Relaxed structures: I-42d AgInS2(110) on Pnma CaZrO3(100)

2 cells of AgInS2(110) on 2 of CaZrO3(100), with [1-10] along [010]; the film is strained by −0.8% and −3.8% in the plane and +2.4% along its normal. The learned potential PET-MAD placed the film on the substrate, for up to three pairs of terminations. DFT then relaxed up to 6 Å on each side of the interface, with the rest of the substrate held and the rest of the film rigid, and the same atoms of each slab alone.

The interface (22 Ag, 28 Ca, 22 In, 84 O, 44 S and 28 Zr atoms), relaxed in r2SCAN+rVV10:
228
Lattice="0 7.9986 0 -11.1439 0 0 0 0 56" pbc="T T F"
O -7.447 0.136 6.769
O -1.875 0.136 6.769
O -7.447 3.867 6.763
O -1.875 3.867 6.763
O -10.604 2.001 7.259
O -5.032 2.001 7.259
Ca -8.235 6.001 7.443
Ca -2.663 6.001 7.443
Zr -5.74 0.099 7.681
Zr -0.168 0.099 7.681
Ca -8.427 2.005 7.72
Ca -2.855 2.005 7.72
Zr -5.74 3.903 7.678
Zr -0.169 3.903 7.678
O -5.898 6 7.723
O -0.326 6 7.723
O -9.444 4.42 8.746
O -3.872 4.42 8.746
O -9.447 7.573 8.749
O -3.875 7.573 8.749
O -6.574 0.414 9.445
O -1.002 0.414 9.445
O -6.575 3.583 9.441
O -1.003 3.583 9.441
O -8.951 2 10.209
O -3.379 2 10.209
Ca -11.039 6 10.168
Ca -5.467 6 10.168
Zr -8.397 0.003 10.463
Zr -2.825 0.003 10.463
Zr -8.396 3.997 10.463
Zr -2.824 3.997 10.463
O -7.754 5.998 10.658
O -2.182 5.998 10.658
Ca -5.647 2.001 10.854
Ca -0.075 2.001 10.854
O -10.028 4.466 11.653
O -4.456 4.466 11.653
O -10.027 7.531 11.655
O -4.455 7.531 11.655
O -7.261 0.454 12.219
O -1.69 0.454 12.219
O -7.261 3.545 12.219
O -1.69 3.545 12.219
O -10.546 2 13.131
O -4.975 2 13.131
Ca -8.433 5.999 13.068
Ca -2.861 5.999 13.068
Zr -5.572 0 13.37
Zr 0 0 13.37
Zr -5.572 3.999 13.37
Zr 0 3.999 13.37
O -6.169 5.999 13.609
O -0.597 5.999 13.609
Ca -8.283 2 13.672
Ca -2.711 2 13.672
O -9.454 4.454 14.521
O -3.882 4.454 14.521
O -9.454 7.544 14.521
O -3.882 7.544 14.521
O -6.668 0.454 15.102
O -1.096 0.454 15.102
O -6.668 3.545 15.102
O -1.096 3.545 15.102
O -8.955 2 16.014
O -3.383 2 16.014
Ca -11.069 5.999 15.951
Ca -5.497 5.999 15.951
Zr -8.358 0 16.253
Zr -2.786 0 16.253
Zr -8.358 3.999 16.253
Zr -2.786 3.999 16.253
O -7.761 5.999 16.492
O -2.189 5.999 16.492
Ca -5.647 2 16.555
Ca -0.075 2 16.555
O -10.047 4.454 17.404
O -4.476 4.454 17.404
O -10.047 7.544 17.404
O -4.476 7.544 17.404
O -7.261 0.454 17.985
O -1.69 0.454 17.985
O -7.261 3.545 17.985
O -1.69 3.545 17.985
Ca -8.433 5.999 18.834
Ca -2.861 5.999 18.834
O -10.546 2 18.897
O -4.975 2 18.897
Zr -5.572 0 19.136
Zr 0 0 19.136
Zr -5.572 3.999 19.136
Zr 0 3.999 19.136
Ca -8.283 2 19.437
Ca -2.711 2 19.437
O -6.169 5.999 19.374
O -0.597 5.999 19.374
O -9.454 4.454 20.286
O -3.882 4.454 20.286
O -9.454 7.544 20.286
O -3.882 7.544 20.286
O -6.665 0.45 20.856
O -1.135 0.453 20.856
O -1.132 3.533 20.875
O -6.647 3.578 20.888
Ca -11.067 6.023 21.643
Ca -5.5 5.999 21.635
O -8.858 2.019 21.736
O -3.392 2 21.823
Zr -2.769 0.012 22.042
Zr -2.789 3.99 22.032
Ca -11.063 1.957 22.147
Zr -8.309 4.043 22.057
O -7.741 6.009 22.132
Zr -8.325 7.964 22.05
Ca -5.69 1.998 22.305
O -2.212 5.987 22.267
O -10.206 7.717 22.942
O -10.186 4.362 22.997
O -4.594 4.398 23.077
O -4.575 7.58 23.086
O -7.256 0.591 23.711
O -7.364 3.525 23.838
O -1.87 0.345 23.891
O -1.858 3.627 23.943
O -10.693 2.006 24.451
Zr -11.118 4.032 24.676
Ca -2.7 6.042 24.652
O -5.108 2.02 24.786
Zr -5.572 4.091 24.793
Zr -5.588 7.916 24.75
Zr -11.017 7.962 24.769
O -6.345 6.038 24.999
O -0.434 5.997 25
Ca -8.44 1.935 25.173
Ca -2.882 1.925 25.27
O -9.366 7.866 25.813
O -3.964 4.595 25.916
O -3.985 7.502 25.958
Ca -8.382 5.899 26.081
O -9.655 3.815 26.172
S -1.018 0.914 27.195
In -4.784 6.021 27.297
S -6.624 4.237 27.45
S -6.647 0.006 27.5
S -1.257 4.48 27.628
In -10.628 2.793 27.758
Ag -0.175 6.722 27.985
Ag -5.553 2.144 28.099
Ag -2.135 0.273 29.37
In -7.976 0.231 29.547
S -9.44 6.241 29.622
S -3.807 6.357 29.565
S -9.286 2.311 29.723
Ag -7.691 4.34 29.689
S -3.749 2.216 29.782
In -2.476 4.319 29.754
S -6.688 0.243 31.672
S -1.014 4.213 31.736
Ag -5.071 6.301 31.729
S -1.094 0.13 31.762
Ag -10.729 2.119 31.786
In -5.175 2.17 31.789
In -10.714 6.201 31.762
S -6.521 4.228 31.88
S -3.81 2.189 33.834
S -9.382 6.188 33.834
Ag -7.871 0.217 33.903
In -2.361 0.204 33.888
S -9.4 2.233 33.935
In -7.933 4.204 33.888
Ag -2.299 4.217 33.903
S -3.828 6.232 33.935
S -1.044 0.236 35.969
In -10.717 2.204 36.016
Ag -5.088 2.22 36.003
S -6.616 4.235 35.969
Ag -10.66 6.22 36.003
In -5.145 6.204 36.016
S -6.595 0.189 36.073
S -1.022 4.188 36.073
In -7.933 0.204 38.142
S -9.382 2.189 38.089
In -2.361 4.204 38.142
S -3.81 6.188 38.089
Ag -2.299 0.217 38.158
S -3.828 2.233 38.19
Ag -7.871 4.217 38.158
S -9.4 6.232 38.19
S -6.616 0.236 40.223
S -1.044 4.235 40.223
S -1.022 0.189 40.328
Ag -10.66 2.22 40.258
In -5.145 2.204 40.271
S -6.595 4.188 40.328
In -10.717 6.204 40.271
Ag -5.088 6.22 40.258
S -3.81 2.189 42.344
S -9.382 6.188 42.344
Ag -7.871 0.217 42.413
In -2.361 0.204 42.397
S -9.4 2.233 42.445
In -7.933 4.204 42.397
Ag -2.299 4.217 42.413
S -3.828 6.232 42.445
S -1.083 0.265 44.531
In -10.737 2.229 44.505
Ag -5.147 2.232 44.461
S -6.655 4.264 44.531
Ag -10.719 6.231 44.461
In -5.165 6.229 44.505
S -6.641 0.184 44.593
S -1.069 4.184 44.593
S -9.265 2.252 46.483
S -3.694 6.252 46.483
In -8.033 0.117 46.649
S -3.847 2.092 46.649
In -2.461 4.116 46.649
S -9.419 6.091 46.649
Ag -2.048 0.216 46.952
Ag -7.62 4.215 46.952
Ag -11.08 2.071 48.122
Ag -5.508 6.07 48.122
In -5.679 2.332 48.248
In -0.107 6.332 48.248
S -6.75 0.211 48.735
S -1.178 4.21 48.735
S -1.057 0.233 49.262
S -6.629 4.232 49.262

The strained slab of I-42d AgInS2(110) alone (22 Ag, 22 In and 44 S atoms), relaxed in r2SCAN+rVV10:
88
Lattice="0 7.9986 0 -11.1439 0 0 0 0 35.84" pbc="T T F"
S -1.002 0.191 6.795
S -6.579 4.189 6.797
S -6.702 0.218 7.34
S -1.127 4.218 7.34
In -0.051 2.094 7.81
In -5.626 6.091 7.81
Ag -5.472 2.357 7.947
Ag -11.042 6.359 7.947
Ag -2.021 0.196 9.083
Ag -7.592 4.193 9.087
In -7.986 0.292 9.432
S -9.369 2.325 9.423
In -2.414 4.292 9.43
S -3.797 6.325 9.418
S -3.657 2.158 9.578
S -9.229 6.157 9.58
S -1.054 0.134 11.529
S -6.604 0.23 11.492
S -6.623 4.135 11.53
S -1.033 4.229 11.492
Ag -10.701 2.165 11.592
In -5.122 2.179 11.567
In -10.694 6.178 11.568
Ag -5.125 6.166 11.589
S -3.771 2.184 13.616
S -9.342 6.183 13.616
Ag -7.831 0.213 13.685
In -2.321 0.2 13.669
S -9.36 2.228 13.717
In -7.893 4.199 13.669
Ag -2.259 4.212 13.685
S -3.788 6.227 13.717
S -1.004 0.231 15.75
In -10.678 2.199 15.798
Ag -5.048 2.215 15.785
S -6.576 4.23 15.75
Ag -10.62 6.215 15.785
In -5.106 6.199 15.798
S -6.555 0.184 15.854
S -0.983 4.183 15.854
In -7.893 0.2 17.924
Ag -2.259 0.213 17.94
S -9.342 2.184 17.871
Ag -7.831 4.212 17.94
In -2.321 4.199 17.924
S -3.771 6.183 17.871
S -3.788 2.228 17.972
S -9.36 6.227 17.972
S -6.576 0.231 20.005
Ag -10.62 2.215 20.04
S -1.004 4.23 20.005
Ag -5.048 6.215 20.04
S -0.983 0.184 20.109
In -5.106 2.199 20.053
S -6.555 4.183 20.109
In -10.678 6.199 20.053
S -3.771 2.184 22.126
S -9.342 6.183 22.126
Ag -7.831 0.213 22.195
In -2.321 0.2 22.179
S -9.36 2.228 22.227
In -7.893 4.199 22.179
Ag -2.259 4.212 22.195
S -3.788 6.227 22.227
Ag -5.107 2.227 24.242
Ag -10.679 6.226 24.242
S -1.044 0.26 24.313
In -10.697 2.224 24.286
S -6.616 4.259 24.313
In -5.125 6.224 24.286
S -6.601 0.179 24.375
S -1.029 4.179 24.375
S -9.226 2.247 26.264
S -3.654 6.247 26.264
In -7.994 0.112 26.43
S -3.807 2.087 26.431
In -2.421 4.111 26.43
S -9.379 6.086 26.431
Ag -2.008 0.211 26.734
Ag -7.58 4.21 26.734
Ag -11.04 2.066 27.904
Ag -5.468 6.065 27.904
In -5.639 2.327 28.03
In -0.067 6.327 28.03
S -6.71 0.206 28.517
S -1.138 4.205 28.517
S -1.018 0.228 29.044
S -6.59 4.228 29.044
